Relaxed structures from a DFT study of these cases:
- the reaction O-H* + Ru(EtCp)2 → O-Ru(EtCp)* + EtCpH (Ru(EtCp)2 = bis(ethylcyclopentadienyl)ruthenium) at a full inhibitor layer of bis(dimethylamino)dimethylsilane (bound by SiMe2(NMe2)2 + H* → SiC4H12N* + C2H7N; 2.1 per nm²), less one molecule per cell, on amorphous SiO2 with 4.1 OH per nm²
- bis(ethylcyclopentadienyl)ruthenium adsorbed on a full inhibitor layer of bis(dimethylamino)dimethylsilane (bound by SiMe2(NMe2)2 + H* → SiC4H12N* + C2H7N; 2.1 per nm²), less one molecule per cell, on amorphous SiO2 with 4.1 OH per nm²
- the reaction O-[C4H12NSi]* + Ru(EtCp)2 → O-Ru(EtCp)* + [C4H12NSi]EtCp (Ru(EtCp)2 = bis(ethylcyclopentadienyl)ruthenium) at a full inhibitor layer of bis(dimethylamino)dimethylsilane (bound by SiMe2(NMe2)2 + H* → SiC4H12N* + C2H7N; 2.1 per nm²), less one molecule per cell, on amorphous SiO2 with 4.1 OH per nm²
- bis(ethylcyclopentadienyl)ruthenium adsorbed on a full inhibitor layer of bis(dimethylamino)dimethylsilane (bound by SiMe2(NMe2)2 + H* → SiC4H12N* + C2H7N; 2.1 per nm²) on amorphous SiO2 with 4.1 OH per nm²
- the reaction O-H* + Ru(EtCp)2 → O-Ru(EtCp)* + EtCpH (Ru(EtCp)2 = bis(ethylcyclopentadienyl)ruthenium) at a full inhibitor layer of bis(dimethylamino)dimethylsilane (bound by SiMe2(NMe2)2 + H* → SiC4H12N* + C2H7N; 2.1 per nm²) on amorphous SiO2 with 4.1 OH per nm²
- the reaction O-[C4H12NSi]* + Ru(EtCp)2 → O-Ru(EtCp)* + [C4H12NSi]EtCp (Ru(EtCp)2 = bis(ethylcyclopentadienyl)ruthenium) at a full inhibitor layer of bis(dimethylamino)dimethylsilane (bound by SiMe2(NMe2)2 + H* → SiC4H12N* + C2H7N; 2.1 per nm²) on amorphous SiO2 with 4.1 OH per nm²

They can include metastable forms and reference structures, such as a clean host or a free molecule. Learned potentials proposed many of the starting structures, and made any amorphous part.

A slab (C26H63N3O60RuSi32), relaxed in r2SCAN+rVV10 with the first 34 atoms held:
185
Lattice="12.0481 0 0 -0.1842 12.0409 0 0 0 30" pbc="T T F"
H 6.495 8.504 6
H 1.397 2.37 6.221
H 5.891 4.253 6.189
H 11.44 11.547 6.236
O 0.269 11.591 6.618
O 0.771 2.226 6.933
O 8.161 3.645 7.092
H 10.633 4.226 7.212
Si 6.606 3.958 7.436
Si 6.571 8.685 7.449
Si 0.771 0.764 7.654
O 7.192 10.182 7.744
H 2.94 4.14 7.884
Si 9.444 3.98 8.027
O 5.941 2.668 8.148
O 7.549 7.546 8.092
O 5.076 8.57 8.086
O 2.237 0.405 8.21
O 6.488 5.182 8.481
O 9.145 0.083 8.704
O 11.695 0.874 8.784
O 9.067 5.368 8.81
O 3.884 10.753 8.875
O 9.703 2.679 8.951
Si 7.654 6.183 8.968
Si 7.948 10.878 9.001
Si 3.326 0.06 9.346
Si 10.2 1.178 9.301
Si 4.285 9.267 9.312
O 8.806 9.659 9.647
O 2.968 8.441 9.835
O 6.863 11.426 10.101
O 5.329 9.28 10.562
O 2.308 11.819 10.685
Si 3.007 4.294 9.334
O 3.015 5.891 9.463
O 4.473 1.162 9.661
Si 5.363 2.515 9.665
O 4.375 3.74 9.992
O 1.795 3.606 10.166
O 7.313 6.463 10.518
Si 2.854 7.021 10.573
O 6.539 2.632 10.788
O 10.347 1.097 10.905
Si 9.192 9.477 11.213
O 1.417 6.793 11.287
O 10.678 10.018 11.447
O 11.735 3.253 11.593
O 4.144 7.03 11.573
Si 1.301 3.315 11.687
O 9.015 7.97 11.741
Si 7.094 11.492 11.706
O 9.047 3.16 11.814
Si 4.985 8.393 11.914
O 7.959 0.859 12.028
Si 10.457 2.338 11.957
Si 7.604 2.432 11.997
Si 7.685 7.065 11.963
Si 2.007 0.297 12.132
O 8.154 10.346 12.108
O 1.987 1.931 12.227
O 0.311 11.846 12.334
O 6.415 7.938 12.526
O 1.691 4.581 12.658
Si 1.157 6.124 12.748
Si 11.433 10.604 12.747
O 5.847 11.341 12.726
O 4.003 9.245 12.868
O 8.023 5.914 13.023
O 0.308 9.372 13.239
O 11.681 6.166 13.306
O 2.738 11.607 13.255
O 10.742 1.774 13.439
O 7.044 2.749 13.486
H 4.825 5.788 13.545
O 1.921 7.167 13.753
O 10.344 11.189 13.813
Si 3.361 10.272 13.946
H 5.092 4.138 14.096
Si 1.134 8.497 14.324
H 7.855 10.192 14.278
C 4.738 5.124 14.406
Si 5.923 11.309 14.383
Si 10.251 0.633 14.469
H 3.673 5.049 14.639
Si 8.519 5.739 14.561
O 8.689 0.94 14.747
Si 7.349 1.852 14.833
O 9.196 4.286 14.753
O 6.146 0.78 14.945
Si 11.279 6.533 14.865
O 9.691 6.828 14.892
O 2.285 9.482 14.873
O 7.12 10.349 14.88
O 4.534 10.719 14.942
O 0.02 7.902 15.337
H 8.81 3.769 15.482
O 7.282 5.996 15.554
H 5.258 8.179 15.661
O 11.785 5.356 15.818
O 11.042 0.69 15.867
Si 5.679 5.786 15.851
H 1.592 0.743 15.983
H 10.308 9.536 16.008
O 7.458 2.769 16.149
H 4.169 3.289 16.276
C 5.067 7.434 16.44
H 2.598 11.554 16.448
H 6.76 3.453 16.456
H 1.644 3.256 16.64
H 8.921 10.426 16.65
H 3.997 7.447 16.657
C 1.891 0.057 16.776
C 9.958 10.142 16.844
H 0.052 2.591 16.924
N 5.68 4.52 17.085
N 0.639 11.156 17.059
Si 11.033 11.635 17.104
C 4.53 3.627 17.248
C 0.792 3.285 17.324
H 2.343 6.072 17.263
H 5.605 7.779 17.327
H 4.911 0.427 17.368
Si 0.15 5.017 17.386
H 7.596 0.309 17.474
H 1.932 9.577 17.532
H 2.18 0.657 17.653
H 8.956 4.567 17.651
H 9.95 9.502 17.73
H 4.836 2.745 17.822
H 3.701 4.107 17.784
H 1.167 7.257 17.799
H 10.105 3.245 17.893
C 1.472 6.216 17.909
C 1.064 10.097 17.953
C 6.729 11.697 17.999
C 5.305 11.771 17.954
H 0.264 9.364 18.08
H 9.624 6.883 18.248
H 1.128 2.921 18.298
C 9.756 4.192 18.305
H 7.016 5.648 18.266
C 6.217 4.915 18.389
N 10.842 5.145 18.43
C 10.721 0.442 18.691
H 9.67 0.749 18.681
C 4.786 10.737 18.79
H 11.33 1.323 18.902
H 6.632 4.043 18.904
H 1.789 6.052 18.942
C 10.372 6.428 18.918
C 7.086 10.617 18.861
H 5.439 5.354 19.028
H 11.201 7.129 19.025
H 1.348 10.467 18.954
H 3.742 10.521 18.959
H 8.093 10.313 19.101
H 9.308 3.989 19.286
C 5.884 10.016 19.359
H 10.658 11.788 19.529
H 5.572 7.931 19.607
H 2.939 0.813 19.735
H 9.904 6.311 19.903
Ru 6.159 0.055 20.008
H 5.081 2.768 20.243
C 5.775 8.808 20.237
H 7.76 2.465 20.422
H 7.881 8.325 20.446
H 2.739 2.38 20.521
C 2.638 1.302 20.663
H 1.581 1.091 20.84
C 5.597 2.007 20.807
C 7.014 1.851 20.904
H 4.899 8.922 20.883
C 7.016 8.537 21.078
C 4.97 0.983 21.588
H 6.865 7.676 21.73
H 7.26 9.402 21.697
C 7.274 0.732 21.751
C 3.501 0.81 21.819
H 8.25 0.356 22.021
H 3.117 11.792 22.008
C 6.017 0.2 22.173
H 3.219 1.343 22.736
H 5.688 11.394 22.828

A slab (C26H63N3O60RuSi32), relaxed in r2SCAN+rVV10 with the first 34 atoms held:
185
Lattice="12.0481 0 0 -0.1842 12.0409 0 0 0 30" pbc="T T F"
H 6.495 8.504 6
H 1.397 2.37 6.221
H 5.891 4.253 6.189
H 11.44 11.547 6.236
O 0.269 11.591 6.618
O 0.771 2.226 6.933
O 8.161 3.645 7.092
H 10.633 4.226 7.212
Si 6.606 3.958 7.436
Si 6.571 8.685 7.449
Si 0.771 0.764 7.654
O 7.192 10.182 7.744
H 2.94 4.14 7.884
Si 9.444 3.98 8.027
O 5.941 2.668 8.148
O 7.549 7.546 8.092
O 5.076 8.57 8.086
O 2.237 0.405 8.21
O 6.488 5.182 8.481
O 9.145 0.083 8.704
O 11.695 0.874 8.784
O 9.067 5.368 8.81
O 3.884 10.753 8.875
O 9.703 2.679 8.951
Si 7.654 6.183 8.968
Si 7.948 10.878 9.001
Si 3.326 0.06 9.346
Si 10.2 1.178 9.301
Si 4.285 9.267 9.312
O 8.806 9.659 9.647
O 2.968 8.441 9.835
O 6.863 11.426 10.101
O 5.329 9.28 10.562
O 2.308 11.819 10.685
Si 3.017 4.299 9.335
O 3.019 5.895 9.468
O 4.475 1.163 9.663
Si 5.367 2.515 9.664
O 4.386 3.745 9.992
O 1.809 3.607 10.168
O 7.325 6.456 10.526
Si 2.851 7.024 10.581
O 6.564 2.637 10.77
O 10.334 1.07 10.903
Si 9.192 9.481 11.216
O 1.41 6.797 11.288
O 10.675 10.025 11.461
O 11.745 3.229 11.561
O 4.137 7.034 11.584
Si 1.313 3.317 11.686
O 9.012 7.974 11.745
Si 7.086 11.49 11.705
Si 10.492 2.297 11.947
O 9.077 3.147 11.862
Si 4.972 8.402 11.919
O 7.952 0.86 12.033
Si 7.601 2.427 11.997
Si 7.673 7.084 11.971
Si 2.005 0.297 12.135
O 8.152 10.351 12.105
O 1.995 1.933 12.225
O 0.3 11.863 12.325
O 6.409 7.964 12.519
O 1.665 4.589 12.659
O 5.834 11.345 12.711
Si 1.135 6.136 12.751
Si 11.423 10.625 12.762
O 3.99 9.257 12.866
O 7.977 5.964 13.072
O 11.653 6.184 13.303
O 0.301 9.406 13.268
O 2.723 11.604 13.263
O 10.771 1.782 13.442
O 7.054 2.8 13.472
H 9.334 3.857 13.624
H 4.87 5.71 13.808
O 1.894 7.182 13.752
O 10.325 11.219 13.816
Si 3.362 10.277 13.959
Si 1.12 8.512 14.344
H 7.894 10.275 14.256
Si 5.928 11.339 14.372
Si 10.247 0.661 14.489
O 9.293 4.21 14.522
H 4.837 4.148 14.622
Si 8.553 5.656 14.561
O 8.696 1.017 14.749
Si 7.339 1.912 14.839
C 4.677 5.219 14.766
O 6.158 0.813 14.903
Si 11.291 6.517 14.886
O 2.293 9.477 14.885
O 7.152 10.407 14.857
O 4.546 10.737 14.935
H 3.622 5.382 15
O 9.69 6.745 14.989
O -0.008 7.914 15.34
H 5.911 8.229 15.252
O 7.384 5.609 15.655
O 11.875 5.341 15.788
O 11.043 0.708 15.879
H 1.612 0.713 16.1
H 7.462 3.725 16.144
Si 5.785 5.922 16.078
H 10.153 9.559 16.135
O 7.229 2.786 16.177
C 5.66 7.763 16.207
H 1.819 3.277 16.416
H 4.648 8.078 16.478
H 2.572 11.464 16.505
H 8.825 10.568 16.729
H 0.264 2.554 16.789
H 4.114 3.73 16.844
C 1.684 12.003 16.847
H 6.347 8.19 16.943
C 9.843 10.23 16.938
N 0.582 11.072 17.025
Si 11.012 11.66 17.129
C 1.013 3.258 17.154
Si 0.307 4.955 17.333
H 2.485 6.088 17.293
H 4.987 0.782 17.355
H 10.172 3.28 17.43
H 9.078 4.665 17.549
H 1.822 9.447 17.481
N 5.498 5.134 17.567
C 4.676 3.956 17.749
H 2.146 0.486 17.777
H 7.618 0.462 17.788
H 1.236 7.209 17.827
C 1.583 6.179 17.906
H 0.126 9.235 17.93
H 9.796 9.644 17.86
C 0.942 9.959 17.885
C 5.255 12.024 17.921
H 5.284 3.076 17.996
H 1.423 2.878 18.092
C 9.871 4.11 18.071
C 6.654 11.845 18.144
N 11 4.971 18.385
H 9.885 6.776 18.542
H 3.954 4.11 18.564
H 6.952 6.291 18.557
H 3.504 10.797 18.57
C 4.571 10.948 18.56
C 10.823 0.548 18.699
H 9.786 0.891 18.725
C 6.323 5.413 18.725
H 11.467 1.42 18.828
H 1.877 5.995 18.943
H 1.183 10.271 18.915
C 6.824 10.659 18.925
H 9.433 3.69 18.985
H 6.987 4.568 18.956
C 10.59 6.153 19.118
H 5.366 7.991 19.148
C 5.534 10.096 19.186
H 7.766 10.252 19.266
H 11.453 6.766 19.379
H 5.708 5.606 19.614
H 10.786 11.934 19.564
H 3.09 8.759 19.729
C 5.255 8.8 19.88
H 10.088 5.868 20.049
Ru 5.842 0.061 20.064
H 3.133 2.258 20.08
H 5.737 2.966 20.32
H 2.289 11.867 20.33
C 3.865 8.707 20.497
H 6.021 8.631 20.643
H 1.168 0.936 20.784
C 5.742 2.064 20.914
C 2.169 0.59 21.048
C 3.163 1.743 21.046
H 3.738 7.761 21.027
H 3.697 9.525 21.2
C 4.578 1.336 21.318
H 7.925 1.705 21.277
C 6.899 1.4 21.422
H 2.859 2.485 21.795
H 2.106 0.118 22.031
C 5.032 0.215 22.087
C 6.458 0.253 22.149
H 4.219 11.508 22.547
H 6.907 11.579 22.653

A slab (C26H63N3O60RuSi32), relaxed in r2SCAN+rVV10 with the first 34 atoms held:
185
Lattice="12.0481 0 0 -0.1842 12.0409 0 0 0 30" pbc="T T F"
H 6.495 8.504 6
H 1.397 2.37 6.221
H 5.891 4.253 6.189
H 11.44 11.547 6.236
O 0.269 11.591 6.618
O 0.771 2.226 6.933
O 8.161 3.645 7.092
H 10.633 4.226 7.212
Si 6.606 3.958 7.436
Si 6.571 8.685 7.449
Si 0.771 0.764 7.654
O 7.192 10.182 7.744
H 2.94 4.14 7.884
Si 9.444 3.98 8.027
O 5.941 2.668 8.148
O 7.549 7.546 8.092
O 5.076 8.57 8.086
O 2.237 0.405 8.21
O 6.488 5.182 8.481
O 9.145 0.083 8.704
O 11.695 0.874 8.784
O 9.067 5.368 8.81
O 3.884 10.753 8.875
O 9.703 2.679 8.951
Si 7.654 6.183 8.968
Si 7.948 10.878 9.001
Si 3.326 0.06 9.346
Si 10.2 1.178 9.301
Si 4.285 9.267 9.312
O 8.806 9.659 9.647
O 2.968 8.441 9.835
O 6.863 11.426 10.101
O 5.329 9.28 10.562
O 2.308 11.819 10.685
Si 3.005 4.294 9.334
O 3.012 5.891 9.462
O 4.473 1.162 9.661
Si 5.363 2.516 9.665
O 4.374 3.741 9.991
O 1.794 3.604 10.166
O 7.311 6.463 10.517
Si 2.855 7.021 10.573
O 6.538 2.633 10.789
O 10.345 1.097 10.905
Si 9.192 9.476 11.213
O 1.418 6.796 11.288
O 10.679 10.012 11.45
O 11.732 3.253 11.592
O 4.144 7.029 11.573
Si 1.298 3.314 11.686
O 9.012 7.968 11.739
Si 7.094 11.492 11.706
O 9.045 3.16 11.814
Si 4.985 8.393 11.914
O 7.955 0.861 12.028
Si 10.454 2.338 11.957
Si 7.6 2.433 11.999
Si 7.682 7.065 11.963
Si 2.004 0.295 12.132
O 8.156 10.348 12.107
O 1.984 1.929 12.226
O 0.308 11.844 12.331
O 6.414 7.94 12.525
O 1.69 4.581 12.656
Si 1.156 6.125 12.746
Si 11.433 10.601 12.749
O 5.849 11.338 12.728
O 4.001 9.245 12.867
O 8.016 5.913 13.022
O 0.311 9.374 13.245
O 11.678 6.172 13.297
O 2.735 11.604 13.256
O 10.742 1.771 13.438
O 7.037 2.75 13.488
H 4.793 5.832 13.636
O 1.92 7.165 13.753
O 10.343 11.186 13.815
Si 3.36 10.271 13.946
H 5.036 4.173 14.172
Si 1.135 8.495 14.328
H 7.859 10.195 14.29
Si 5.923 11.309 14.385
Si 10.249 0.631 14.466
C 4.709 5.165 14.495
Si 8.52 5.735 14.555
O 8.687 0.938 14.742
O 9.2 4.281 14.736
H 3.648 5.112 14.749
Si 7.348 1.852 14.834
O 6.145 0.78 14.945
Si 11.277 6.532 14.857
O 9.69 6.827 14.884
O 2.291 9.474 14.874
O 7.119 10.349 14.887
O 4.534 10.717 14.943
O 0.016 7.9 15.336
H 8.828 3.767 15.474
O 7.294 5.989 15.56
H 5.109 8.162 15.73
O 11.779 5.349 15.804
O 11.039 0.689 15.865
Si 5.703 5.799 15.919
H 1.613 0.692 15.966
H 10.25 9.527 16.066
O 7.466 2.764 16.151
H 4.176 3.316 16.38
H 1.718 3.268 16.502
H 6.776 3.447 16.479
H 2.598 11.492 16.455
C 5.14 7.445 16.555
H 8.887 10.471 16.681
C 1.89 0.001 16.764
H 0.15 2.564 16.833
C 9.916 10.166 16.884
H 4.149 7.427 17.014
N 0.624 11.108 17.023
N 5.728 4.524 17.142
Si 11.032 11.635 17.102
C 0.89 3.267 17.216
H 2.347 6.117 17.157
C 4.556 3.668 17.339
Si 0.207 4.979 17.345
H 5.849 7.849 17.282
H 4.882 0.538 17.393
H 7.565 0.405 17.544
H 1.896 9.521 17.523
H 2.165 0.597 17.648
H 9.03 4.551 17.61
H 10.166 3.202 17.725
H 1.165 7.231 17.818
H 9.892 9.555 17.79
H 4.843 2.793 17.932
H 3.746 4.185 17.87
C 1.513 6.199 17.859
C 1.027 10.051 17.93
C 6.687 11.784 18.041
C 5.262 11.867 17.975
H 0.219 9.326 18.051
H 1.267 2.894 18.171
C 9.828 4.111 18.224
H 7.12 5.624 18.285
H 9.738 6.808 18.349
C 6.309 4.909 18.431
N 10.924 5.04 18.428
C 10.79 0.474 18.691
H 9.742 0.785 18.715
C 4.723 10.82 18.782
H 11.409 1.359 18.854
H 6.717 4.029 18.936
H 1.894 5.998 18.863
H 1.302 10.426 18.93
H 3.675 10.61 18.935
C 7.022 10.682 18.887
C 10.462 6.291 19
H 5.558 5.368 19.089
H 8.023 10.37 19.144
H 9.382 3.82 19.183
H 11.298 6.966 19.182
C 5.808 10.077 19.353
H 10.764 11.84 19.538
H 5.442 7.998 19.56
H 2.906 0.99 19.674
Ru 6.086 0.099 20.042
H 9.966 6.108 19.962
C 5.675 8.854 20.208
H 5.116 2.851 20.307
H 7.771 8.316 20.387
H 2.746 2.548 20.488
C 2.594 1.472 20.602
H 7.773 2.424 20.57
H 1.524 1.303 20.741
C 5.578 2.052 20.868
H 4.809 8.977 20.865
C 6.984 1.832 21.01
C 6.916 8.535 21.031
C 4.878 1.036 21.598
H 6.75 7.664 21.667
H 7.184 9.382 21.667
C 7.165 0.678 21.835
C 3.396 0.919 21.774
H 2.962 11.907 21.931
H 8.112 0.249 22.124
C 5.87 0.19 22.196
H 3.105 1.443 22.694
H 5.479 11.368 22.813

A slab (C12H45N3O60Si32), relaxed in r2SCAN+rVV10 with the first 34 atoms held:
152
Lattice="12.0481 0 0 -0.1842 12.0409 0 0 0 27.5" pbc="T T F"
H 6.495 8.504 6
H 1.397 2.37 6.221
H 5.891 4.253 6.189
H 11.44 11.547 6.235
O 0.269 11.591 6.618
O 0.771 2.226 6.933
O 8.161 3.645 7.092
H 10.633 4.226 7.212
Si 6.606 3.958 7.436
Si 6.571 8.685 7.449
Si 0.771 0.764 7.654
O 7.192 10.182 7.743
H 2.94 4.14 7.884
Si 9.444 3.98 8.027
O 5.941 2.668 8.148
O 7.549 7.546 8.092
O 5.076 8.57 8.086
O 2.237 0.405 8.21
O 6.488 5.182 8.481
O 9.145 0.083 8.704
O 11.695 0.874 8.784
O 9.067 5.368 8.81
O 3.884 10.753 8.875
O 9.703 2.679 8.951
Si 7.654 6.183 8.968
Si 7.948 10.878 9
Si 3.326 0.06 9.347
Si 10.2 1.178 9.301
Si 4.285 9.267 9.312
O 8.806 9.659 9.647
O 2.968 8.441 9.835
O 6.863 11.426 10.101
O 5.329 9.28 10.562
O 2.308 11.819 10.685
Si 3.006 4.294 9.334
O 3.012 5.891 9.466
O 4.473 1.162 9.661
Si 5.364 2.515 9.666
O 4.375 3.741 9.991
O 1.794 3.607 10.168
O 7.309 6.463 10.517
Si 2.853 7.023 10.575
O 6.535 2.628 10.796
O 10.348 1.097 10.904
Si 9.191 9.474 11.213
O 1.417 6.802 11.292
O 10.677 10.016 11.444
O 11.73 3.253 11.591
O 4.141 7.034 11.576
Si 1.296 3.317 11.687
O 9.014 7.965 11.739
Si 7.097 11.488 11.706
O 9.045 3.157 11.816
Si 4.984 8.395 11.915
O 7.969 0.853 12.018
Si 10.455 2.335 11.958
Si 7.604 2.422 12.001
Si 7.682 7.064 11.962
Si 2.005 0.3 12.131
O 8.153 10.34 12.109
O 1.986 1.934 12.227
O 0.308 11.852 12.323
O 6.413 7.94 12.525
O 1.677 4.585 12.659
Si 1.146 6.13 12.747
Si 11.442 10.602 12.737
O 5.854 11.348 12.734
O 4.001 9.251 12.867
O 8.01 5.91 13.022
O 0.335 9.376 13.209
O 11.663 6.189 13.288
O 2.735 11.61 13.257
O 10.744 1.766 13.436
O 7.046 2.715 13.496
H 4.904 5.764 13.463
O 1.911 7.163 13.761
O 10.362 11.174 13.82
Si 3.357 10.275 13.948
H 5.128 4.109 14.013
C 4.775 5.097 14.315
Si 1.13 8.503 14.317
H 7.869 10.191 14.323
Si 5.924 11.298 14.389
Si 10.268 0.621 14.468
H 3.701 5.037 14.507
Si 8.512 5.732 14.557
O 8.702 0.908 14.743
O 9.205 4.286 14.744
Si 7.368 1.826 14.847
Si 11.262 6.556 14.847
O 9.672 6.835 14.884
O 2.281 9.484 14.874
O 7.1 10.313 14.89
O 4.53 10.717 14.946
O 6.166 0.756 14.983
O -0.012 7.935 15.315
H 8.812 3.761 15.465
O 7.274 5.968 15.555
H 5.386 8.161 15.742
O 11.786 5.384 15.796
Si 5.664 5.74 15.8
O 11.065 0.695 15.86
H 1.62 0.767 16.089
O 7.489 2.762 16.147
H 4.134 3.267 16.13
H 10.201 9.543 16.168
H 6.763 3.429 16.435
H 3.915 7.414 16.364
C 5.005 7.368 16.391
H 2.604 11.548 16.518
H 1.616 3.266 16.567
H 8.878 10.563 16.747
C 1.899 0.046 16.857
H 0.027 2.616 16.895
N 5.634 4.457 17.015
C 9.896 10.226 16.961
C 4.479 3.564 17.12
N 0.629 11.149 17.086
Si 11.04 11.68 17.133
C 0.784 3.302 17.275
H 2.385 6.038 17.255
Si 0.163 5.039 17.358
H 5.331 7.605 17.406
H 1.89 9.537 17.531
H 8.97 4.676 17.605
H 4.765 2.656 17.66
H 3.646 4.029 17.66
H 1.225 7.261 17.741
H 2.182 0.603 17.765
H 10.076 3.317 17.841
C 1.505 6.216 17.877
H 9.85 9.658 17.894
C 1.028 10.062 17.959
H 0.215 9.342 18.063
H 1.144 2.934 18.238
H 9.706 6.958 18.201
C 9.75 4.267 18.263
C 6.122 4.833 18.344
H 6.944 5.543 18.258
N 10.864 5.185 18.412
H 9.723 0.906 18.637
C 10.761 0.566 18.683
H 11.392 1.435 18.868
H 6.491 3.949 18.873
H 5.328 5.289 18.949
H 1.796 6.068 18.92
C 10.423 6.482 18.89
H 11.27 7.157 19.017
H 1.316 10.405 18.966
H 9.285 4.061 19.235
H 10.665 11.943 19.548
H 9.928 6.381 19.863

A slab (C12H45N3O60Si32), relaxed in r2SCAN+rVV10 with the first 34 atoms held:
152
Lattice="12.0481 0 0 -0.1842 12.0409 0 0 0 27.5" pbc="T T F"
H 6.495 8.504 6
H 1.397 2.37 6.221
H 5.891 4.253 6.189
H 11.44 11.547 6.235
O 0.269 11.591 6.618
O 0.771 2.226 6.933
O 8.161 3.645 7.092
H 10.633 4.226 7.212
Si 6.606 3.958 7.436
Si 6.571 8.685 7.449
Si 0.771 0.764 7.654
O 7.192 10.182 7.743
H 2.94 4.14 7.884
Si 9.444 3.98 8.027
O 5.941 2.668 8.148
O 7.549 7.546 8.092
O 5.076 8.57 8.086
O 2.237 0.405 8.21
O 6.488 5.182 8.481
O 9.145 0.083 8.704
O 11.695 0.874 8.784
O 9.067 5.368 8.81
O 3.884 10.753 8.875
O 9.703 2.679 8.951
Si 7.654 6.183 8.968
Si 7.948 10.878 9
Si 3.326 0.06 9.347
Si 10.2 1.178 9.301
Si 4.285 9.267 9.312
O 8.806 9.659 9.647
O 2.968 8.441 9.835
O 6.863 11.426 10.101
O 5.329 9.28 10.562
O 2.308 11.819 10.685
Si 3.019 4.301 9.337
O 3.013 5.895 9.48
O 4.475 1.164 9.663
Si 5.37 2.514 9.668
O 4.392 3.748 9.99
O 1.814 3.606 10.172
O 7.308 6.463 10.519
Si 2.848 7.028 10.59
O 6.559 2.63 10.787
O 10.342 1.071 10.9
Si 9.194 9.472 11.215
O 1.411 6.806 11.309
O 10.681 10.003 11.457
O 11.743 3.241 11.554
O 4.132 7.041 11.594
Si 1.311 3.319 11.688
O 9.007 7.963 11.739
Si 7.097 11.487 11.706
Si 10.496 2.302 11.939
O 9.079 3.148 11.859
Si 4.969 8.41 11.922
O 7.977 0.853 12.022
Si 7.61 2.415 12.005
Si 7.659 7.087 11.962
Si 2.005 0.297 12.135
O 8.158 10.345 12.104
O 1.986 1.932 12.227
O 0.304 11.849 12.315
O 6.407 7.976 12.519
O 1.663 4.588 12.666
O 5.853 11.362 12.728
Si 1.136 6.136 12.769
Si 11.438 10.604 12.751
O 3.992 9.271 12.868
O 7.937 5.948 13.05
O 0.328 9.388 13.245
O 11.657 6.182 13.326
O 2.726 11.613 13.266
O 10.786 1.775 13.425
O 7.087 2.758 13.496
H 9.343 3.889 13.607
H 4.954 5.504 13.72
O 1.902 7.169 13.78
O 10.346 11.194 13.813
Si 3.363 10.288 13.965
Si 1.127 8.51 14.349
H 7.928 10.282 14.329
Si 5.945 11.328 14.387
Si 10.301 0.645 14.479
O 9.31 4.252 14.502
Si 8.533 5.679 14.537
H 4.927 3.969 14.583
C 4.735 5.038 14.685
O 8.748 0.975 14.765
Si 7.398 1.881 14.866
H 3.668 5.179 14.872
Si 11.242 6.558 14.887
O 9.643 6.813 14.921
O 2.294 9.484 14.889
O 7.137 10.355 14.872
O 4.549 10.747 14.941
O 6.215 0.784 14.966
H 5.84 8.135 15.159
O -0.021 7.933 15.336
O 7.383 5.611 15.648
H 2.073 3.513 15.678
O 11.165 0.714 15.822
O 11.691 5.387 15.865
Si 5.754 5.833 16.016
H 0.609 2.62 16.117
H 7.553 3.716 16.138
C 5.499 7.664 16.083
H 1.825 0.596 16.205
O 7.327 2.778 16.19
H 4.442 7.906 16.216
H 10.008 9.704 16.425
C 1.374 3.304 16.493
H 2.492 6.341 16.698
H 2.651 11.281 16.722
H 4.306 3.491 16.818
H 6.054 8.142 16.893
H 8.816 10.91 16.921
C 1.785 11.892 16.987
Si 0.569 4.851 17.115
N 0.607 11.047 17.108
C 9.793 10.482 17.161
Si 11.104 11.797 17.176
H 1.928 2.791 17.282
H 9.79 4.617 17.253
N 5.464 5.092 17.526
C 1.847 6.131 17.556
H 1.727 9.35 17.588
C 4.783 3.832 17.735
H 2.218 0.379 17.922
H 1.37 7.065 17.857
H 0.007 9.221 17.961
C 0.859 9.9 17.965
H 5.477 3.048 18.061
H 9.7 10.003 18.139
C 10.088 4.577 18.3
N 11.529 4.601 18.418
H 2.503 5.808 18.367
H 11.719 1.794 18.505
H 4.003 3.937 18.502
H 6.676 6.491 18.521
C 11.073 0.919 18.61
H 10.042 1.279 18.662
H 9.67 3.658 18.731
C 6.144 5.56 18.717
H 9.625 5.427 18.822
H 1.078 10.181 19.008
H 6.878 4.824 19.074
H 5.432 5.743 19.533
H 11.306 0.43 19.559
H 1.039 4.423 19.815
C -0.052 4.467 19.779
H 11.615 3.546 20.24
H 11.676 5.31 20.408
